Relaxed structures from a DFT study of one In atom on free-standing monolayer 1T-SnS2 with one S vacancy in the upper face

They can include metastable forms and reference structures, such as a clean host or a free molecule. Learned potentials proposed many of the starting structures, and made any amorphous part.

A slab (InS31Sn16, net moment 1 μB), relaxed in r2SCAN+rVV10:
48
Lattice="14.6204 0 0 -7.3102 12.6617 0 0 0 17" pbc="T T F"
S 0.039 2.319 6.291
S 7.301 8.234 6.253
S 5.442 11.51 6.251
S -5.524 11.587 6.309
S -3.667 8.45 6.425
S -0.023 8.476 6.447
S 3.643 8.455 6.439
S -1.837 11.625 6.437
S 3.659 2.129 6.464
S 7.329 2.105 6.503
S 5.461 5.226 6.455
S 9.164 5.206 6.482
S -1.856 5.296 6.504
S 1.83 5.305 6.481
S 1.806 11.634 6.474
S 11.009 2.088 6.551
Sn 7.29 10.343 7.476
Sn 12.99 1.005 7.724
Sn 1.804 1.122 7.841
Sn 5.465 1.052 7.942
Sn 7.303 4.205 7.945
Sn -0.008 4.262 7.949
Sn 5.451 7.348 7.869
Sn -1.838 7.41 7.932
Sn 1.807 7.41 7.919
Sn 9.152 7.35 7.873
Sn -3.683 10.574 7.861
Sn -0.02 10.559 7.923
Sn 3.64 10.569 7.893
Sn 9.15 1.053 7.997
Sn 3.638 4.237 7.954
Sn 10.98 4.213 8.007
S 5.597 9.598 9.235
S 9.002 9.583 9.221
S 7.296 6.363 9.347
S 1.809 3.228 9.427
S 5.462 3.173 9.409
S 9.128 3.176 9.444
S 0.001 6.375 9.397
S 3.677 6.367 9.394
S 10.917 6.386 9.407
S -1.877 9.524 9.369
S 1.829 9.495 9.371
S -3.683 12.622 9.37
S -0.043 12.659 9.405
S -1.815 3.359 9.527
S 3.508 12.533 9.504
In 13.27 0.758 10.749

A slab (InS31Sn16, net moment 1 μB), relaxed in r2SCAN+rVV10:
48
Lattice="14.6204 0 0 -7.3102 12.6617 0 0 0 17" pbc="T T F"
S 0.058 2.163 6.302
S 3.856 2.208 6.251
S -5.459 11.62 6.285
S 1.849 5.258 6.436
S 5.56 5.304 6.447
S -3.644 8.415 6.422
S -0.007 8.427 6.434
S 7.328 8.401 6.449
S 5.362 11.512 6.371
S -1.817 11.604 6.417
S 7.423 2.101 6.489
S 9.184 5.235 6.494
S -1.837 5.262 6.461
S 3.667 8.414 6.481
S 1.833 11.606 6.5
S 11.099 2.04 6.629
Sn 2.005 1.156 7.44
Sn -3.665 10.544 7.839
Sn 7.272 10.509 7.826
Sn 5.547 1.044 7.87
Sn 0.002 4.21 7.868
Sn 7.359 4.211 7.946
Sn 3.726 4.264 7.85
Sn -1.811 7.382 7.907
Sn 1.834 7.381 7.911
Sn 9.165 7.378 7.928
Sn 0.006 10.532 7.918
Sn 12.928 0.861 7.996
Sn 9.189 1.015 8.024
Sn 10.996 4.189 7.994
Sn 5.495 7.382 7.953
Sn 3.643 10.525 7.966
S 3.506 0.062 9.199
S 1.806 2.995 9.257
S 5.473 3.144 9.344
S -1.852 9.511 9.35
S -3.64 6.35 9.395
S 0.04 6.322 9.353
S 3.671 6.276 9.39
S 7.331 6.324 9.401
S -5.426 9.514 9.358
S 1.819 9.46 9.398
S 5.459 9.454 9.428
S -0.052 12.654 9.408
S 9.148 3.152 9.455
S -1.728 3.393 9.54
S 3.567 12.554 9.51
In -0.232 1.339 10.749

A slab (InS31Sn16, net moment 1 μB), relaxed in r2SCAN+rVV10:
48
Lattice="14.6204 0 0 -7.3102 12.6617 0 0 0 17" pbc="T T F"
S -0.075 2.304 6.296
S 7.284 8.216 6.256
S -5.475 11.492 6.256
S 5.487 11.569 6.315
S -3.677 8.439 6.447
S 3.631 8.435 6.434
S 1.801 11.609 6.447
S 7.257 2.088 6.512
S 10.927 2.113 6.472
S 5.421 5.189 6.488
S 9.124 5.209 6.462
S -1.865 5.289 6.49
S 1.82 5.28 6.512
S -0.012 8.46 6.457
S -1.841 11.618 6.483
S 3.578 2.073 6.555
Sn 7.296 10.325 7.476
Sn 1.597 0.989 7.726
Sn 12.784 1.105 7.848
Sn 5.433 7.335 7.879
Sn 9.134 7.332 7.875
Sn -1.843 7.394 7.928
Sn 1.802 7.394 7.941
Sn -0.015 10.544 7.933
Sn -3.676 10.554 7.903
Sn 3.647 10.559 7.87
Sn 5.434 1.036 8.006
Sn 9.12 1.036 7.952
Sn -0.028 4.246 7.957
Sn 3.605 4.197 8.012
Sn 7.282 4.189 7.952
Sn 10.948 4.221 7.962
S 5.585 9.569 9.226
S 8.985 9.583 9.24
S -1.845 3.212 9.435
S 9.123 3.157 9.417
S 7.288 6.346 9.353
S -0.037 6.358 9.406
S 3.669 6.369 9.414
S 10.907 6.35 9.402
S -1.865 9.48 9.382
S 1.843 9.508 9.378
S 0.006 12.643 9.415
S 3.65 12.607 9.378
S 5.456 3.16 9.45
S 1.78 3.344 9.535
S -3.552 12.52 9.509
In 1.291 0.75 10.744

A slab (InS31Sn16, net moment 1 μB), relaxed in r2SCAN+rVV10:
48
Lattice="14.6204 0 0 -7.3102 12.6617 0 0 0 17" pbc="T T F"
In 12.832 1.204 5.979
S 7.31 8.227 7.677
S -5.528 11.585 7.729
S 0.021 2.289 7.815
S -3.668 8.444 7.843
S 5.44 11.533 7.771
S 3.671 2.121 7.886
S 5.471 5.214 7.883
S 9.19 5.179 7.931
S 1.816 5.302 7.916
S -0.017 8.472 7.871
S 3.632 8.453 7.872
S -1.828 11.623 7.857
S 1.819 11.639 7.92
S 7.365 2.091 7.954
S -1.858 5.277 7.95
S 11.148 2.011 8.203
Sn 7.288 10.341 8.906
Sn 1.807 1.109 9.271
Sn 5.449 7.344 9.293
Sn 9.149 7.349 9.295
Sn 1.813 7.402 9.347
Sn -3.681 10.572 9.275
Sn -0.022 10.552 9.348
Sn 5.469 1.05 9.366
Sn 3.636 4.23 9.375
Sn 7.311 4.196 9.387
Sn -0.015 4.269 9.413
Sn -1.836 7.416 9.354
Sn 3.635 10.563 9.354
Sn 9.146 1.019 9.496
Sn 10.996 4.235 9.503
Sn 12.977 0.993 9.877
S 9.004 9.585 10.637
S 5.596 9.563 10.663
S 5.463 3.165 10.835
S -0.002 6.386 10.834
S 3.676 6.355 10.819
S 7.303 6.357 10.772
S -1.883 9.525 10.79
S 1.818 9.488 10.808
S -3.676 12.609 10.79
S 1.821 3.228 10.852
S 9.127 3.173 10.903
S -3.705 6.416 10.852
S -0.065 12.64 10.854
S -1.807 3.377 11.021
S 3.522 12.517 10.988

A slab (InS31Sn16, net moment 1 μB), relaxed in r2SCAN+rVV10:
48
Lattice="14.6204 0 0 -7.3102 12.6617 0 0 0 17" pbc="T T F"
In 1.841 3.233 5.952
S 7.295 8.221 7.787
S 0.028 2.331 7.863
S -3.671 8.465 7.946
S -5.522 11.597 7.871
S 5.469 11.568 7.899
S 5.433 5.195 8.022
S 9.161 5.193 8.006
S -1.844 5.312 8.015
S 1.838 5.311 8.025
S -0.002 8.493 7.977
S 3.638 8.456 7.979
S -1.831 11.644 7.988
S 1.825 11.64 8.014
S 3.572 2.095 8.095
S 7.315 2.093 8.064
S 11.086 2.048 8.173
Sn 7.284 10.332 9.022
Sn 5.449 7.344 9.413
Sn 9.152 7.344 9.393
Sn -1.841 7.424 9.437
Sn -3.692 10.584 9.4
Sn 3.672 10.583 9.439
Sn 5.476 1.032 9.532
Sn 1.649 1.063 9.543
Sn 9.18 1.052 9.543
Sn 7.314 4.192 9.495
Sn 10.991 4.207 9.525
Sn -0.028 4.269 9.499
Sn 1.816 7.461 9.477
Sn -0.008 10.574 9.459
Sn 3.629 4.217 9.56
Sn 12.934 1.007 9.726
S 5.588 9.541 10.787
S 9.003 9.571 10.755
S 7.3 6.347 10.878
S 0.002 6.395 10.913
S 3.661 6.373 10.938
S 10.928 6.385 10.917
S -1.872 9.523 10.889
S 1.84 9.531 10.926
S -3.66 12.607 10.94
S 5.468 3.158 10.976
S 9.135 3.179 10.988
S -1.81 3.345 11.048
S 1.791 3.276 11.007
S 3.606 12.57 11.031
S -0.005 12.652 10.965

A slab (InS31Sn16, net moment 1 μB), relaxed in r2SCAN+rVV10:
48
Lattice="14.6204 0 0 -7.3102 12.6617 0 0 0 17" pbc="T T F"
In -0.171 0.312 5.963
S 7.316 8.228 7.728
S 5.468 11.521 7.787
S -5.546 11.6 7.771
S 0.046 2.291 7.855
S 5.47 5.212 7.934
S 3.643 8.45 7.925
S -3.654 8.453 7.896
S -0.008 8.471 7.934
S -1.825 11.62 7.912
S 3.649 2.106 7.971
S 7.358 2.094 7.982
S 9.192 5.184 7.954
S -1.832 5.289 7.989
S 1.827 5.303 7.981
S 1.825 11.624 7.951
S 11.142 2.016 8.169
Sn 7.281 10.333 8.974
Sn 5.459 7.338 9.344
Sn 9.163 7.337 9.333
Sn 1.786 1.125 9.405
Sn 5.482 1.054 9.418
Sn 3.647 4.228 9.438
Sn 7.325 4.193 9.425
Sn -1.829 7.406 9.407
Sn 1.824 7.405 9.411
Sn -3.645 10.564 9.354
Sn -0.003 10.561 9.398
Sn 3.631 10.561 9.406
Sn 9.184 1.043 9.488
Sn 11.004 4.196 9.495
Sn -0.006 4.288 9.481
Sn 12.963 1.011 9.793
S 5.599 9.558 10.718
S 9.012 9.59 10.68
S 7.314 6.357 10.814
S 1.832 3.243 10.935
S 5.478 3.168 10.887
S 9.138 3.174 10.934
S 0.004 6.393 10.901
S 3.69 6.358 10.877
S 10.928 6.389 10.876
S -1.862 9.519 10.851
S 1.83 9.494 10.868
S -3.655 12.605 10.859
S -0.027 12.653 10.88
S -1.801 3.349 11.037
S 3.548 12.532 10.999

A slab (InS31Sn16, net moment 1 μB), relaxed in r2SCAN+rVV10:
48
Lattice="14.6204 0 0 -7.3102 12.6617 0 0 0 17" pbc="T T F"
S 5.438 11.407 6.511
S 0.144 2.373 6.555
S 7.311 8.224 6.608
S -5.52 11.581 6.666
S 3.661 2.115 6.844
S 7.295 2.106 6.85
S 10.905 2.144 6.802
S 5.459 5.221 6.81
S 9.147 5.223 6.822
S -1.853 5.293 6.844
S 1.85 5.318 6.831
S 3.643 8.436 6.786
S -3.659 8.451 6.788
S -0.013 8.472 6.808
S -1.836 11.622 6.805
S 1.808 11.632 6.817
In 12.996 0.991 7.631
Sn 7.301 10.337 7.822
Sn 1.78 1.115 8.223
Sn 5.459 7.343 8.218
Sn 9.158 7.345 8.232
Sn -3.677 10.571 8.234
Sn 3.651 10.558 8.214
Sn 5.462 1.05 8.316
Sn 9.145 1.071 8.303
Sn 3.641 4.23 8.315
Sn 7.298 4.206 8.297
Sn 10.967 4.2 8.311
Sn 0.008 4.254 8.266
Sn -1.834 7.406 8.287
Sn 1.814 7.406 8.282
Sn -0.019 10.557 8.282
S 5.606 9.611 9.574
S 9.008 9.57 9.581
S 0 6.359 9.744
S 7.298 6.361 9.705
S -1.868 9.516 9.733
S 1.844 9.505 9.722
S -3.673 12.613 9.746
S 7.299 -0.001 9.754
S 1.804 3.244 9.785
S 5.467 3.177 9.777
S 9.132 3.172 9.774
S 3.683 6.372 9.751
S 10.931 6.354 9.751
S -1.817 3.37 9.896
S 3.516 12.542 9.862
Sn 13.192 0.84 10.49

A slab (InS31Sn16, net moment 1 μB), relaxed in r2SCAN+rVV10:
48
Lattice="14.6204 0 0 -7.3102 12.6617 0 0 0 17" pbc="T T F"
S 7.305 8.232 6.248
S -5.455 11.543 6.308
S 5.492 11.594 6.286
S -0.011 2.274 6.375
S 9.136 5.206 6.444
S -3.671 8.448 6.438
S 3.657 8.447 6.417
S 0 8.469 6.437
S 1.81 11.623 6.425
S 7.264 2.103 6.496
S 10.934 2.127 6.453
S 5.428 5.195 6.488
S -1.846 5.293 6.482
S 1.835 5.285 6.502
S -1.826 11.635 6.468
S 3.54 2.045 6.632
Sn 7.316 10.359 7.439
Sn 12.787 1.121 7.833
Sn 9.149 7.315 7.845
Sn 3.664 10.577 7.841
Sn 9.128 1.048 7.932
Sn 7.288 4.196 7.946
Sn 5.45 7.348 7.868
Sn -1.825 7.398 7.913
Sn 1.818 7.405 7.92
Sn -3.656 10.57 7.876
Sn -0.002 10.552 7.913
Sn 1.606 1.052 8.002
Sn 5.451 1.058 7.998
Sn 3.606 4.211 8.026
Sn 10.966 4.225 7.953
Sn -0.006 4.258 7.967
S 5.619 9.604 9.2
S 7.307 6.364 9.341
S 9.009 9.617 9.26
S -1.843 3.223 9.431
S 9.133 3.165 9.402
S -0.018 6.371 9.399
S 3.686 6.394 9.409
S 10.918 6.358 9.388
S -1.847 9.479 9.358
S 1.863 9.523 9.353
S 3.652 12.615 9.362
S 0.019 12.653 9.4
S 5.477 3.177 9.457
S 1.789 3.312 9.515
S -3.496 12.476 9.548
In -6.027 12.208 10.752

A slab (InS31Sn16, net moment 1 μB), relaxed in r2SCAN+rVV10:
48
Lattice="14.6204 0 0 -7.3102 12.6617 0 0 0 17" pbc="T T F"
S 5.446 11.325 6.385
S 10.662 2.318 6.556
S 0.027 2.225 6.763
S 3.621 8.341 6.802
S 7.329 8.34 6.838
S 1.845 11.651 6.826
S 7.133 2.136 6.879
S 5.432 5.228 6.918
S -1.821 5.288 6.92
S 1.816 5.267 6.926
S 9.081 5.316 6.905
S -0.004 8.455 6.898
S -5.377 11.63 6.859
S -3.654 8.449 6.951
S -1.848 11.63 6.968
S 3.495 2.048 7.096
In 12.606 0.973 7.2
Sn 3.721 10.498 8.123
Sn 7.325 10.498 8.113
Sn 9.04 1.127 8.161
Sn 10.934 4.241 8.285
Sn 5.468 7.354 8.327
Sn 0.009 4.233 8.384
Sn 7.262 4.23 8.372
Sn -1.831 7.41 8.399
Sn 1.818 7.396 8.352
Sn 9.14 7.387 8.406
Sn -3.675 10.564 8.434
Sn -0.004 10.561 8.375
Sn 5.396 1.047 8.47
Sn 3.605 4.197 8.45
Sn 1.613 0.981 8.574
S 11.424 0.126 9.361
S 9.171 3.105 9.742
S 5.43 9.515 9.705
S 1.924 9.587 9.735
S 7.415 0.044 9.8
S 7.287 6.323 9.838
S 10.95 6.283 9.842
S 0.01 6.383 9.834
S 3.661 6.368 9.832
S 9.103 9.492 9.834
S -1.789 3.236 9.87
S 5.491 3.172 9.899
S -1.82 9.506 9.869
S 1.76 3.302 9.969
S -3.638 12.608 9.971
Sn 13.627 0.907 10.615
